Relaxed structures: P-62m Pd2Si(0001) on Pm-3m TbZn(111)

4 cells of Pd2Si(0001) on 7 of TbZn(111), with [11-20] along [2-31]; the film is strained by +2.6% and +2.6% in the plane and −5.0% along its normal. The learned potential PET-MAD placed the film on the substrate, for up to three pairs of terminations. DFT then relaxed up to 6 Å on each side of the interface, with the rest of the substrate held and the rest of the film rigid, and the same atoms of each slab alone.

The interface (96 Pd, 48 Si, 42 Tb and 42 Zn atoms), relaxed in r2SCAN+rVV10:
228
Lattice="-2.5076 13.0297 0 -10.0303 -8.6865 0 0 0 38.4" pbc="T T F"
Zn -10.03 -5.791 7.251
Zn -7.522 -1.448 7.251
Zn -2.507 -1.448 7.251
Zn -10.03 2.895 7.251
Zn -5.015 2.895 7.251
Zn -7.522 7.238 7.251
Zn -2.507 7.238 7.251
Tb -10.029 -2.898 7.902
Tb -5.014 -2.898 7.902
Tb -7.522 1.445 7.902
Tb -2.507 1.445 7.902
Tb -10.029 5.789 7.902
Tb -5.014 5.789 7.902
Tb -2.507 10.132 7.902
Zn -7.525 -4.345 8.829
Zn -10.032 -0.002 8.829
Zn -5.017 -0.002 8.829
Zn -0.002 -0.002 8.829
Zn -7.525 4.341 8.829
Zn -2.509 4.341 8.829
Zn -5.017 8.684 8.829
Tb -10.031 -5.794 10.001
Tb -7.524 -1.45 10.001
Tb -2.508 -1.45 10.001
Tb -10.031 2.893 10.001
Tb -5.016 2.893 10.001
Tb -7.524 7.236 10.001
Tb -2.508 7.236 10.001
Zn -10.029 -2.894 10.991
Zn -5.014 -2.894 10.991
Zn -7.521 1.449 10.991
Zn -2.506 1.449 10.991
Zn -10.029 5.792 10.991
Zn -5.014 5.793 10.991
Zn -2.506 10.136 10.991
Tb -7.523 -4.343 12.022
Tb -10.03 0 12.022
Tb -5.015 0 12.022
Tb 0 0 12.022
Tb -7.523 4.343 12.022
Tb -2.508 4.343 12.022
Tb -5.015 8.686 12.022
Zn -2.534 -1.506 12.974
Zn -7.489 7.279 12.99
Zn -2.544 7.269 12.96
Zn -10.019 -5.783 13.071
Zn -7.559 -1.399 13.077
Zn -10.029 2.855 13.081
Zn -4.951 2.906 13.158
Tb -10.041 -2.889 14.018
Tb -2.472 1.43 13.988
Tb -5.082 -2.866 14.064
Tb -7.489 1.535 14.066
Tb -9.997 5.742 14.056
Tb -5.042 5.727 14.098
Tb -2.472 10.197 14.051
Zn -5.052 8.723 14.829
Zn -9.992 0.099 15.034
Zn -2.57 4.221 15.008
Zn -7.586 -4.28 15.226
Zn -4.988 0.055 15.191
Zn -10.011 -8.63 15.299
Zn -7.445 4.253 15.537
Tb -2.479 7.294 15.847
Tb -2.511 -1.42 15.96
Tb -7.578 7.222 15.963
Tb -10.02 -5.788 16.164
Tb -7.447 -1.317 16.205
Tb -4.918 2.78 16.434
Tb -10.108 2.933 16.369
Zn -9.827 -2.982 16.908
Zn -2.41 1.46 16.885
Zn -4.977 -2.802 17.008
Zn -5.255 5.607 17.011
Zn -10.063 5.778 16.987
Zn -2.663 10.225 17.029
Zn -7.536 1.806 17.071
Tb -4.977 8.407 17.645
Tb -2.415 4.736 17.99
Tb -10.368 -0.042 18.134
Tb -7.127 -4.598 18.445
Tb -0.274 0.147 18.528
Pd -7.642 -0.117 18.619
Pd -4.691 10.867 18.729
Tb -4.315 -0.137 18.849
Tb -7.625 4.574 18.804
Pd -9.855 -4.79 19.022
Si -8.812 -2.258 18.953
Pd -7.082 7.38 19.017
Pd -9.08 2.181 19.217
Pd -2.885 8.308 19.195
Pd -2.205 2.236 19.32
Si -4.3 -3.229 19.365
Pd -11.778 2.131 19.362
Pd -6.315 1.991 19.524
Si -4.463 3.403 19.464
Si -10.38 5.747 19.455
Pd -4.668 5.947 19.541
Pd -6.503 -2.188 19.688
Pd -11.097 -2.415 19.812
Pd -5.225 8.456 20.965
Pd -9.683 -6.767 21.056
Pd -10.202 3.946 21.058
Pd -9.065 6.868 21.129
Pd -10.888 -0.094 21.247
Si -1.791 0.624 21.237
Pd -2.89 4.547 21.164
Si -3.003 7.061 21.226
Pd -8.798 -2.736 21.29
Pd -7.91 0.311 21.294
Pd -4.007 1.713 21.288
Pd -5.955 4.117 21.319
Si -6.639 6.444 21.286
Pd -4.024 11.241 21.262
Si -10.538 -4.496 21.412
Si -7.997 2.762 21.419
Pd -4.563 -2.346 21.505
Si -6.627 -3.776 21.621
Si -5.552 -0.117 21.585
Si -11.754 2.081 21.73
Si -10.49 5.669 22.833
Pd -4.649 6.104 22.844
Pd -8.478 -4.909 22.924
Pd -11.213 -2.517 22.856
Si -9.265 -0.866 22.854
Pd -1.77 2.599 22.89
Si -4.194 3.523 22.934
Pd -12.455 4.104 22.901
Pd -8.103 4.818 22.895
Pd -7.326 8.206 22.929
Pd -3.095 8.995 22.859
Si -5.353 9.974 22.901
Pd -6.822 -1.69 23.012
Pd -3.316 -0.409 22.976
Pd -9.675 1.745 22.95
Pd -6.195 1.843 22.994
Pd -9.658 -6.773 24.591
Si -10.479 -4.459 24.588
Si -6.718 -3.737 24.59
Pd -8.887 -2.591 24.591
Pd -4.643 -2.43 24.591
Pd -10.912 -0.258 24.591
Si -5.464 -0.116 24.588
Pd -7.879 0.326 24.591
Si -1.703 0.607 24.59
Pd -3.872 1.752 24.591
Si -11.733 2.056 24.588
Si -7.972 2.778 24.59
Pd -10.141 3.924 24.591
Pd -5.897 4.085 24.591
Pd -2.863 4.669 24.591
Si -6.718 6.399 24.588
Pd -9.132 6.841 24.591
Si -2.957 7.122 24.59
Pd -5.126 8.267 24.591
Pd -4.117 11.184 24.591
Pd -11.186 -2.538 26.25
Pd -6.777 -1.692 26.25
Pd -6.17 1.805 26.25
Pd -1.762 2.651 26.25
Pd -12.439 3.977 26.25
Pd -8.031 4.822 26.25
Pd -7.424 8.32 26.25
Pd -3.016 9.166 26.25
Pd -8.46 -4.808 26.25
Si -9.226 -0.841 26.25
Pd -3.445 -0.465 26.25
Pd -9.714 1.707 26.25
Si -4.211 3.503 26.25
Si -10.48 5.674 26.25
Pd -4.699 6.05 26.25
Si -5.465 10.018 26.25
Si -10.48 -4.458 27.833
Si -6.717 -3.735 27.836
Si -5.465 -0.114 27.833
Si -1.701 0.608 27.836
Si -11.734 2.057 27.833
Si -7.97 2.78 27.836
Si -6.719 6.401 27.833
Si -2.955 7.123 27.836
Pd -9.648 -6.774 27.903
Pd -8.889 -2.582 27.903
Pd -4.633 -2.431 27.903
Pd -10.902 -0.259 27.903
Pd -7.886 0.321 27.904
Pd -3.874 1.761 27.903
Pd -10.143 3.933 27.903
Pd -5.887 4.084 27.903
Pd -2.871 4.664 27.904
Pd -9.14 6.835 27.904
Pd -5.128 8.276 27.903
Pd -4.125 11.179 27.904
Pd -8.457 -4.854 29.535
Pd -11.149 -2.51 29.531
Pd -6.818 -1.674 29.534
Pd -3.442 -0.51 29.535
Pd -9.711 1.661 29.535
Pd -6.134 1.833 29.531
Pd -1.803 2.669 29.534
Pd -12.403 4.005 29.531
Pd -8.072 4.841 29.534
Pd -4.696 6.005 29.535
Pd -7.388 8.348 29.531
Pd -3.057 9.184 29.534
Si -9.226 -0.842 29.685
Si -4.211 3.501 29.685
Si -10.48 5.673 29.685
Si -5.465 10.016 29.685
Si -10.48 -4.46 30.881
Si -6.718 -3.737 30.873
Si -5.465 -0.116 30.881
Si -1.703 0.607 30.873
Si -11.734 2.055 30.881
Si -7.972 2.778 30.873
Si -6.719 6.399 30.881
Si -2.957 7.121 30.873
Pd -9.758 -6.74 31.172
Pd -8.869 -2.696 31.174
Pd -4.743 -2.397 31.172
Pd -11.012 -0.226 31.172
Pd -7.798 0.396 31.172
Pd -3.854 1.647 31.174
Pd -10.123 3.818 31.174
Pd -5.997 4.118 31.172
Pd -2.783 4.739 31.172
Pd -9.052 6.911 31.172
Pd -5.107 8.162 31.174
Pd -4.037 11.254 31.172

The strained slab of P-62m Pd2Si(0001) alone (96 Pd and 48 Si atoms), relaxed in r2SCAN+rVV10:
144
Lattice="-2.5076 13.0297 0 -10.0303 -8.6865 0 0 0 25.6" pbc="T T F"
Si -9.204 -0.841 7.046
Si -4.189 3.502 7.046
Si -10.458 5.673 7.046
Si -5.443 10.017 7.046
Pd -8.422 -4.911 7.12
Pd -11.088 -2.472 7.12
Pd -6.85 -1.656 7.121
Pd -3.407 -0.567 7.12
Pd -9.676 1.604 7.12
Pd -6.072 1.871 7.12
Pd -1.835 2.687 7.121
Pd -12.341 4.042 7.12
Pd -8.104 4.859 7.121
Pd -4.661 5.947 7.12
Pd -7.326 8.386 7.12
Pd -3.089 9.202 7.121
Si -10.456 -4.462 8.477
Si -6.694 -3.737 8.476
Si -5.441 -0.119 8.477
Si -1.679 0.606 8.476
Si -11.71 2.052 8.477
Si -7.948 2.778 8.476
Si -6.695 6.396 8.477
Si -2.933 7.121 8.476
Pd -9.674 -6.76 8.683
Pd -8.856 -2.633 8.682
Pd -4.659 -2.417 8.683
Pd -10.927 -0.245 8.683
Pd -7.823 0.351 8.683
Pd -3.841 1.71 8.682
Pd -10.11 3.882 8.682
Pd -5.912 4.098 8.683
Pd -2.808 4.694 8.683
Pd -9.077 6.866 8.683
Pd -5.095 8.225 8.682
Pd -4.062 11.209 8.683
Si -9.206 -0.842 10.297
Si -4.191 3.502 10.297
Si -10.46 5.673 10.297
Si -5.444 10.016 10.297
Pd -8.435 -4.819 10.357
Pd -11.153 -2.539 10.356
Pd -6.761 -1.688 10.352
Pd -3.42 -0.476 10.357
Pd -9.689 1.696 10.357
Pd -6.138 1.805 10.356
Pd -1.746 2.655 10.352
Pd -12.407 3.976 10.356
Pd -8.015 4.827 10.352
Pd -4.674 6.039 10.357
Pd -7.392 8.32 10.356
Pd -2.999 9.17 10.352
Pd -9.635 -6.775 11.966
Si -10.456 -4.461 11.963
Si -6.695 -3.738 11.964
Pd -8.865 -2.592 11.965
Pd -4.62 -2.432 11.966
Pd -10.889 -0.26 11.966
Si -5.441 -0.117 11.963
Pd -7.856 0.324 11.965
Si -1.68 0.605 11.964
Pd -3.85 1.751 11.965
Si -11.71 2.054 11.963
Si -7.949 2.776 11.964
Pd -10.119 3.922 11.965
Pd -5.874 4.083 11.966
Pd -2.841 4.667 11.965
Si -6.695 6.397 11.963
Pd -9.11 6.839 11.965
Si -2.934 7.12 11.964
Pd -5.104 8.266 11.965
Pd -4.095 11.182 11.965
Pd -8.438 -4.81 13.625
Pd -11.163 -2.54 13.625
Pd -6.755 -1.694 13.624
Si -9.204 -0.842 13.625
Pd -3.422 -0.467 13.625
Pd -9.691 1.705 13.625
Pd -6.148 1.803 13.625
Pd -1.74 2.649 13.624
Si -4.189 3.501 13.625
Pd -12.417 3.975 13.625
Pd -8.009 4.821 13.624
Si -10.458 5.673 13.625
Pd -4.676 6.048 13.625
Pd -7.402 8.318 13.625
Pd -2.993 9.164 13.624
Si -5.443 10.016 13.625
Si -10.457 -4.459 15.207
Si -6.694 -3.737 15.211
Si -5.442 -0.116 15.207
Si -1.679 0.606 15.211
Si -11.711 2.056 15.207
Si -7.948 2.778 15.211
Si -6.696 6.399 15.207
Si -2.933 7.121 15.211
Pd -9.626 -6.776 15.277
Pd -8.867 -2.584 15.277
Pd -4.611 -2.433 15.277
Pd -10.879 -0.261 15.277
Pd -7.864 0.319 15.279
Pd -3.851 1.76 15.277
Pd -10.12 3.931 15.277
Pd -5.864 4.082 15.277
Pd -2.848 4.662 15.279
Pd -9.117 6.834 15.279
Pd -5.105 8.274 15.277
Pd -4.102 11.177 15.279
Pd -8.435 -4.855 16.91
Pd -11.127 -2.512 16.906
Pd -6.795 -1.675 16.908
Pd -3.42 -0.512 16.91
Pd -9.688 1.66 16.91
Pd -6.112 1.831 16.906
Pd -1.78 2.668 16.908
Pd -12.381 4.003 16.906
Pd -8.049 4.839 16.908
Pd -4.673 6.003 16.91
Pd -7.366 8.346 16.906
Pd -3.034 9.183 16.908
Si -9.203 -0.843 17.06
Si -4.188 3.5 17.06
Si -10.457 5.671 17.06
Si -5.442 10.015 17.06
Si -6.696 -3.738 18.248
Si -1.681 0.605 18.248
Si -7.95 2.777 18.248
Si -2.935 7.12 18.248
Si -10.457 -4.461 18.256
Si -5.442 -0.118 18.256
Si -11.711 2.054 18.256
Si -6.696 6.397 18.256
Pd -9.736 -6.742 18.547
Pd -8.846 -2.698 18.549
Pd -4.721 -2.399 18.547
Pd -10.99 -0.227 18.547
Pd -7.776 0.394 18.547
Pd -3.831 1.645 18.549
Pd -10.1 3.817 18.549
Pd -5.974 4.116 18.547
Pd -2.761 4.737 18.547
Pd -9.03 6.909 18.547
Pd -5.085 8.16 18.549
Pd -4.014 11.252 18.547

The interface (96 Pd, 48 Si, 42 Tb and 42 Zn atoms), relaxed in r2SCAN+rVV10:
228
Lattice="-2.5076 13.0297 0 -10.0303 -8.6865 0 0 0 38.4" pbc="T T F"
Tb -7.526 -4.346 7.27
Tb -10.034 -0.002 7.27
Tb -5.018 -0.002 7.27
Tb -0.003 -0.002 7.27
Tb -7.526 4.341 7.27
Tb -2.511 4.341 7.27
Tb -5.018 8.684 7.27
Zn -10.031 -5.794 8.159
Zn -7.524 -1.451 8.159
Zn -2.509 -1.451 8.159
Zn -10.031 2.892 8.159
Zn -5.016 2.892 8.159
Zn -7.524 7.236 8.159
Zn -2.509 7.236 8.159
Tb -10.028 -2.898 9.21
Tb -5.013 -2.898 9.21
Tb -7.52 1.445 9.21
Tb -2.505 1.445 9.21
Tb -10.028 5.789 9.21
Tb -5.013 5.789 9.21
Tb -2.505 10.132 9.21
Zn -7.52 -4.343 10.234
Zn -10.028 0.001 10.234
Zn -5.013 0.001 10.234
Zn -12.535 4.344 10.234
Zn -7.52 4.344 10.234
Zn -2.505 4.344 10.234
Zn -5.013 8.687 10.234
Tb -10.031 -5.793 11.284
Tb -7.524 -1.45 11.284
Tb -2.509 -1.45 11.284
Tb -10.031 2.893 11.284
Tb -5.016 2.893 11.284
Tb -7.524 7.237 11.284
Tb -2.509 7.237 11.284
Zn -10.03 -2.896 12.294
Zn -5.015 -2.896 12.294
Zn -7.523 1.448 12.294
Zn -2.508 1.448 12.294
Zn -10.03 5.791 12.294
Zn -5.015 5.791 12.294
Zn -2.508 10.134 12.294
Tb -7.53 -4.349 13.154
Tb -5.02 8.703 13.208
Tb -2.502 12.993 13.19
Tb -10.033 -0.034 13.284
Tb -2.493 4.422 13.281
Tb -4.965 -0.012 13.386
Tb -7.534 4.371 13.361
Zn -7.522 -1.428 14.252
Zn -9.963 2.844 14.318
Zn -4.963 3.07 14.313
Zn -9.859 -5.69 14.373
Zn -2.523 7.163 14.512
Zn -7.851 7.111 14.593
Zn -2.524 -1.496 14.799
Tb -2.366 1.599 15.108
Tb -5.184 -3.044 15.236
Tb -2.378 10.077 15.246
Tb -7.427 1.502 15.276
Tb -9.88 -2.859 15.423
Tb -10.2 5.574 15.535
Tb -5.218 6.006 15.518
Zn -7.58 -4.636 16.016
Zn -4.943 8.894 16.008
Zn -0.322 -0.168 16.143
Zn -2.599 4.611 16.134
Zn -10.06 -0.098 16.294
Zn -4.596 0.07 16.345
Zn -7.47 4.32 16.524
Tb -7.077 -1.088 17.342
Tb -4.688 2.942 17.313
Tb -2.675 7.21 17.597
Tb -10.48 -5.53 17.651
Tb -9.69 2.463 17.729
Tb -3.521 -2.173 17.933
Zn -2.117 0.482 17.907
Zn -2.821 11.146 17.953
Zn -11.618 4.865 18.13
Zn -7.878 -3.787 18.219
Zn -9.863 -1.477 18.33
Tb -7.949 7.245 18.338
Pd -5.316 8.011 18.266
Zn -6.831 1.642 18.49
Zn -5.104 5.551 18.683
Pd -2.691 4.698 18.902
Pd -4.531 0.354 19.137
Pd -11.387 0.53 19.075
Pd -7.152 4.136 19.167
Pd -8.186 -6.047 19.33
Si -3.803 9.37 19.425
Pd -5.756 -2.928 19.526
Si -2.869 2.247 19.479
Si -9.524 4.795 19.48
Pd -8.637 0.482 19.702
Pd -10.005 -3.672 19.756
Si -8.059 -1.963 19.896
Pd -1.872 -1.3 19.919
Pd -0.675 1.296 19.973
Pd -11.485 3.145 20.018
Pd -4.86 3.03 20.748
Pd -4.036 7.131 20.753
Pd -5.895 9.418 20.913
Si -4.239 -1.334 21.012
Pd -6.53 -0.66 21.123
Si -6.858 1.757 21.115
Pd -8.926 2.953 21.105
Si -5.739 5.319 21.104
Pd -8.081 5.909 21.126
Si -1.934 5.962 21.056
Pd -9.976 -1.293 21.247
Pd -7.736 -3.818 21.332
Si -10.499 1.068 21.332
Pd -1.855 3.558 21.27
Si -9.462 -5.53 21.407
Si -5.489 -4.737 21.353
Pd -2.929 0.719 21.422
Pd -10.97 5.291 21.5
Pd -2.889 9.998 21.488
Si -0.579 -0.452 21.837
Pd -3.843 4.985 22.729
Pd -5.594 -2.699 22.822
Si -8.091 -1.877 22.813
Pd -8.508 0.637 22.82
Pd -6.849 3.824 22.823
Pd -6.219 7.175 22.804
Si -4.407 8.797 22.831
Pd -10.111 -3.578 22.901
Pd -2.51 -1.643 22.854
Pd -5.257 0.967 22.879
Si -3.274 2.536 22.868
Pd -11.179 2.847 22.948
Si -9.236 4.586 22.913
Pd -2.053 7.774 22.854
Pd -7.223 -5.853 23.029
Pd -0.698 1.658 22.978
Si -9.37 -5.529 24.57
Si -5.609 -4.807 24.572
Pd -7.778 -3.661 24.573
Pd -9.803 -1.328 24.573
Si -4.355 -1.186 24.57
Pd -6.769 -0.744 24.573
Si -0.594 -0.463 24.572
Pd -2.763 0.682 24.573
Si -10.624 0.986 24.57
Si -6.863 1.708 24.572
Pd -9.032 2.854 24.573
Pd -4.788 3.015 24.573
Pd -1.754 3.599 24.573
Pd -11.056 5.187 24.573
Si -5.608 5.329 24.57
Pd -8.023 5.771 24.573
Si -1.847 6.051 24.572
Pd -4.017 7.197 24.573
Pd -6.041 9.53 24.573
Pd -3.008 10.114 24.573
Pd -7.351 -5.878 26.232
Pd -10.076 -3.608 26.232
Pd -5.668 -2.762 26.232
Si -8.117 -1.911 26.232
Pd -2.336 -1.535 26.232
Pd -8.605 0.637 26.232
Pd -5.061 0.735 26.232
Pd -0.653 1.581 26.232
Si -3.102 2.433 26.232
Pd -11.33 2.906 26.232
Pd -6.922 3.752 26.232
Si -9.371 4.604 26.232
Pd -3.59 4.98 26.232
Pd -6.315 7.25 26.232
Pd -1.907 8.096 26.232
Si -4.356 8.947 26.232
Si -9.371 -5.528 27.815
Si -5.607 -4.805 27.818
Si -4.356 -1.184 27.815
Si -0.592 -0.462 27.818
Si -10.625 0.987 27.815
Si -6.861 1.709 27.818
Si -5.61 5.33 27.815
Si -1.846 6.053 27.818
Pd -7.78 -3.652 27.885
Pd -9.793 -1.33 27.884
Pd -6.777 -0.75 27.886
Pd -2.765 0.691 27.885
Pd -9.034 2.863 27.885
Pd -4.778 3.014 27.884
Pd -1.762 3.594 27.886
Pd -11.047 5.185 27.884
Pd -8.031 5.765 27.886
Pd -4.019 7.206 27.885
Pd -6.031 9.529 27.884
Pd -3.016 10.109 27.886
Pd -7.348 -5.924 29.517
Pd -10.04 -3.58 29.513
Pd -5.709 -2.744 29.515
Pd -2.333 -1.58 29.517
Pd -8.602 0.591 29.517
Pd -5.025 0.763 29.513
Pd -0.694 1.599 29.515
Pd -11.294 2.934 29.513
Pd -6.963 3.771 29.515
Pd -3.587 4.934 29.517
Pd -6.279 7.278 29.513
Pd -1.947 8.114 29.515
Si -8.117 -1.912 29.667
Si -3.102 2.431 29.667
Si -9.37 4.603 29.667
Si -4.355 8.946 29.667
Si -9.371 -5.53 30.863
Si -5.609 -4.807 30.855
Si -4.356 -1.186 30.863
Si -0.594 -0.463 30.855
Si -10.625 0.985 30.863
Si -6.863 1.708 30.855
Si -5.61 5.328 30.863
Si -1.848 6.051 30.855
Pd -7.76 -3.767 31.156
Pd -9.903 -1.296 31.154
Pd -6.689 -0.674 31.154
Pd -2.745 0.577 31.156
Pd -9.014 2.748 31.156
Pd -4.888 3.048 31.154
Pd -1.674 3.669 31.154
Pd -11.157 5.219 31.154
Pd -7.943 5.841 31.154
Pd -3.998 7.092 31.156
Pd -6.142 9.563 31.154
Pd -2.928 10.184 31.154

The interface (96 Pd, 48 Si, 42 Tb and 42 Zn atoms), relaxed in r2SCAN+rVV10:
228
Lattice="-2.5076 13.0297 0 -10.0303 -8.6865 0 0 0 38.4" pbc="T T F"
Tb -7.526 -4.346 7.153
Tb -10.034 -0.002 7.153
Tb -5.018 -0.002 7.153
Tb -0.003 -0.002 7.153
Tb -7.526 4.341 7.153
Tb -2.511 4.341 7.153
Tb -5.018 8.684 7.153
Zn -10.031 -5.794 8.041
Zn -7.524 -1.451 8.041
Zn -2.509 -1.451 8.041
Zn -10.031 2.892 8.041
Zn -5.016 2.892 8.041
Zn -7.524 7.236 8.041
Zn -2.509 7.236 8.041
Tb -10.028 -2.898 9.093
Tb -5.013 -2.898 9.093
Tb -7.52 1.445 9.093
Tb -2.505 1.445 9.093
Tb -10.028 5.789 9.093
Tb -5.013 5.789 9.093
Tb -2.505 10.132 9.093
Zn -7.52 -4.343 10.117
Zn -10.028 0.001 10.117
Zn -5.013 0.001 10.117
Zn -12.535 4.344 10.117
Zn -7.52 4.344 10.117
Zn -2.505 4.344 10.117
Zn -5.013 8.687 10.117
Tb -10.031 -5.793 11.167
Tb -7.524 -1.45 11.167
Tb -2.509 -1.45 11.167
Tb -10.031 2.893 11.167
Tb -5.016 2.893 11.167
Tb -7.524 7.237 11.167
Tb -2.509 7.237 11.167
Zn -10.03 -2.896 12.177
Zn -5.015 -2.896 12.177
Zn -7.523 1.448 12.177
Zn -2.508 1.448 12.177
Zn -10.03 5.791 12.177
Zn -5.015 5.791 12.177
Zn -2.508 10.134 12.177
Tb -10.028 0.007 13.127
Tb -7.485 4.307 13.083
Tb -7.578 -4.316 13.19
Tb -2.519 4.394 13.233
Tb -4.958 8.69 13.202
Tb -5 0.029 13.264
Tb -12.504 4.322 13.267
Zn -7.534 -1.459 14.145
Zn -7.5 7.209 14.104
Zn -9.899 2.898 14.207
Zn -2.561 7.252 14.184
Zn -2.439 -1.539 14.426
Zn -5.064 3.03 14.389
Zn -9.995 -5.691 14.494
Tb -5.016 -2.948 15.029
Tb -2.48 1.424 14.987
Tb -9.943 5.831 15.028
Tb -10.054 -2.689 15.236
Tb -7.579 1.321 15.244
Tb -2.283 10.05 15.242
Tb -5.161 5.916 15.302
Zn -7.434 4.276 15.97
Zn -7.786 -4.45 16.244
Zn -2.862 4.107 16.172
Zn -4.979 8.938 16.337
Zn -9.931 -7.926 16.443
Zn -4.379 -0.3 16.489
Zn -9.958 0.003 16.637
Tb -7.643 7.599 17.246
Tb -7 -1.702 17.375
Tb -9.97 3.446 17.442
Tb -2.833 6.948 17.396
Tb -1.699 -1.318 17.5
Tb -5.146 2.499 17.479
Tb -10.415 -5.244 17.578
Zn -7.817 -6.584 17.781
Zn -4.228 -2.679 17.776
Zn -2.45 1.421 17.774
Zn -8.214 1.028 18.246
Zn -6.726 5.05 18.21
Zn -9.881 -2.125 18.288
Zn -11.752 0.957 18.262
Pd -8.338 -4.138 19.218
Pd -4.151 9.424 19.317
Pd -3.816 0.068 19.427
Pd -5.051 6.694 19.43
Pd -0.591 0.91 19.457
Pd -2.87 3.225 19.476
Pd -5.618 -3.596 19.716
Si -6.18 0.582 19.733
Pd -7.087 2.966 19.657
Si -1.396 5.11 19.744
Pd -8.966 5.324 19.668
Si -2.25 11.657 19.698
Pd -7.866 -1.205 19.875
Pd -9.928 2.286 19.903
Si -4.98 4.283 19.931
Pd -1.957 7.461 19.903
Si -8.633 -6.497 20.047
Si -3.598 -2.275 20.086
Si -7.404 7.133 20.057
Si -9.945 -0.076 20.34
Pd -10.547 -5.439 21.108
Pd -1.747 -1.124 21.11
Si -2.407 1.384 21.054
Pd -4.856 2.095 21.189
Si -7.423 -3.078 21.284
Pd -9.906 -2.456 21.264
Pd -5.476 -1.244 21.339
Pd -11.089 4.432 21.324
Pd -3.297 5.395 21.295
Si -3.799 7.936 21.279
Pd -1.968 9.837 21.314
Pd -6.919 -5.486 21.425
Si -8.622 3.613 21.387
Pd -6.691 5.252 21.416
Pd -6.078 8.686 21.406
Pd -8.006 1.045 21.476
Pd -3.655 0.218 22.916
Pd -0.75 0.871 22.897
Pd -2.736 3.102 22.905
Pd -1.962 7.354 22.932
Pd -8.766 -4.171 23.04
Pd -5.728 -3.519 23.008
Pd -7.78 -1.272 22.974
Pd -10.024 2.387 22.995
Pd -6.911 2.99 23.036
Pd -9.005 5.314 23.038
Pd -4.047 9.687 23.032
Si -8.684 -6.593 23.084
Si -3.672 -2.202 23.08
Si -9.905 -0.061 23.116
Si -6.099 0.639 23.067
Si -4.861 4.277 23.085
Si -1.164 4.992 23.068
Pd -4.98 6.738 23.055
Si -2.427 11.574 23.082
Si -7.402 7.186 23.157
Pd -10.464 -5.601 24.665
Pd -6.916 -5.5 24.664
Si -7.409 -2.954 24.665
Pd -9.86 -2.108 24.665
Pd -5.449 -1.257 24.665
Pd -1.9 -1.156 24.664
Pd -11.718 0.914 24.665
Pd -8.169 1.015 24.664
Si -2.394 1.389 24.665
Pd -4.845 2.236 24.665
Si -8.663 3.561 24.665
Pd -11.114 4.407 24.665
Pd -6.702 5.257 24.665
Pd -3.154 5.358 24.664
Si -3.647 7.904 24.665
Pd -6.099 8.75 24.665
Si -8.664 -6.574 26.322
Pd -8.756 -4.122 26.324
Pd -5.725 -3.54 26.324
Si -3.648 -2.231 26.322
Pd -7.744 -1.203 26.324
Si -9.918 -0.06 26.322
Pd -3.741 0.222 26.324
Si -6.155 0.664 26.323
Pd -0.71 0.804 26.324
Pd -10.01 2.393 26.324
Pd -6.979 2.975 26.324
Pd -2.729 3.14 26.324
Si -4.902 4.284 26.322
Si -1.139 5.007 26.323
Pd -8.998 5.312 26.324
Pd -4.995 6.737 26.324
Si -7.408 7.179 26.323
Pd -1.964 7.318 26.324
Pd -3.983 9.655 26.324
Si -2.393 11.522 26.323
Pd -10.463 -5.604 27.942
Pd -6.917 -5.499 27.941
Pd -9.858 -2.103 27.941
Pd -5.448 -1.261 27.942
Pd -1.902 -1.155 27.941
Pd -11.717 0.911 27.942
Pd -8.171 1.016 27.941
Pd -4.843 2.24 27.941
Pd -11.112 4.412 27.941
Pd -6.701 5.254 27.942
Pd -3.156 5.359 27.941
Pd -6.097 8.755 27.941
Si -7.409 -2.954 27.972
Si -2.394 1.389 27.972
Si -8.662 3.56 27.972
Si -3.647 7.904 27.972
Pd -8.79 -4.15 29.587
Pd -5.684 -3.553 29.588
Pd -7.755 -1.162 29.585
Pd -3.775 0.193 29.587
Pd -0.669 0.79 29.588
Pd -10.044 2.365 29.587
Pd -6.938 2.961 29.588
Pd -2.74 3.182 29.585
Pd -9.008 5.353 29.585
Pd -5.029 6.708 29.587
Pd -1.923 7.305 29.588
Pd -3.993 9.697 29.585
Si -8.665 -6.573 29.787
Si -3.65 -2.23 29.787
Si -9.919 -0.059 29.787
Si -6.156 0.665 29.785
Si -4.904 4.285 29.787
Si -1.141 5.008 29.785
Si -7.409 7.179 29.785
Si -2.394 11.523 29.785
Pd -10.55 -5.672 31.149
Pd -5.534 -1.328 31.149
Pd -11.803 0.843 31.149
Pd -6.788 5.186 31.149
Pd -6.94 -5.393 31.151
Si -7.41 -2.955 31.237
Pd -9.754 -2.141 31.152
Pd -1.925 -1.05 31.151
Pd -8.194 1.121 31.151
Si -2.395 1.388 31.237
Pd -4.739 2.202 31.152
Si -8.664 3.56 31.237
Pd -11.008 4.374 31.152
Pd -3.179 5.465 31.151
Si -3.649 7.903 31.237
Pd -5.993 8.717 31.152
